Relaxed structures: Pm-3m SrMg(110) on F-43m ZrCoBi(110)

1 cell of SrMg(110) on 1 of ZrCoBi(110), with [001] along [1-10]; the film is strained by +4.3% and +4.3% in the plane and −2.6% along its normal. The learned potential PET-MAD placed the film on the substrate, for up to three pairs of terminations. DFT then relaxed up to 6 Å on each side of the interface, with the rest of the substrate held and the rest of the film rigid, and the same atoms of each slab alone.

The interface (11 Bi, 11 Co, 4 Mg, 4 Sr and 11 Zr atoms), relaxed in r2SCAN+rVV10:
41
Lattice="4.361 0 0 0 6.1675 0 0 0 46.08" pbc="T T F"
Bi 4.358 3.041 6.531
Zr 4.358 6.137 6.904
Co 2.177 4.608 6.969
Co 4.358 1.503 8.905
Zr 2.18 3.105 8.86
Bi 2.178 0.031 9.005
Bi 4.36 3.071 11.087
Co 2.179 4.622 11.134
Zr 0 6.151 11.137
Bi 2.18 0 13.282
Co 0 1.542 13.282
Zr 2.18 3.084 13.282
Zr 0 0 15.462
Bi 0 3.084 15.462
Co 2.18 4.626 15.462
Bi 2.18 0 17.643
Co 0 1.542 17.643
Zr 2.18 3.084 17.643
Zr 0 0 19.823
Bi 0 3.084 19.823
Co 2.18 4.626 19.823
Bi 2.18 0 22.004
Co 0 1.542 22.004
Zr 2.18 3.084 22.004
Bi 0 3.088 24.188
Co 2.181 4.629 24.19
Zr 0 6.165 24.172
Bi 2.181 0.033 26.325
Co 0 1.533 26.334
Zr 2.181 3.125 26.406
Zr 0 6.07 28.396
Bi 0 2.983 28.619
Co 2.181 4.722 28.606
Sr 2.181 1.683 30.867
Mg 0.002 4.702 31.091
Mg 0.001 2.165 33.712
Sr 2.183 5.098 33.879
Sr 2.181 1.895 36.66
Mg 0.003 4.979 36.729
Mg 0 1.888 39.425
Sr 2.18 4.971 39.56

The strained slab of Pm-3m SrMg(110) alone (4 Mg and 4 Sr atoms), relaxed in r2SCAN+rVV10:
8
Lattice="4.361 0 0 0 6.1675 0 0 0 22.4" pbc="T T F"
Sr 2.183 1.96 6.866
Mg 0 5.045 7.017
Mg 0 1.962 9.684
Sr 2.182 5.05 9.787
Sr 2.18 1.974 12.634
Mg 0.001 5.057 12.702
Mg 4.359 1.966 15.399
Sr 2.179 5.05 15.534
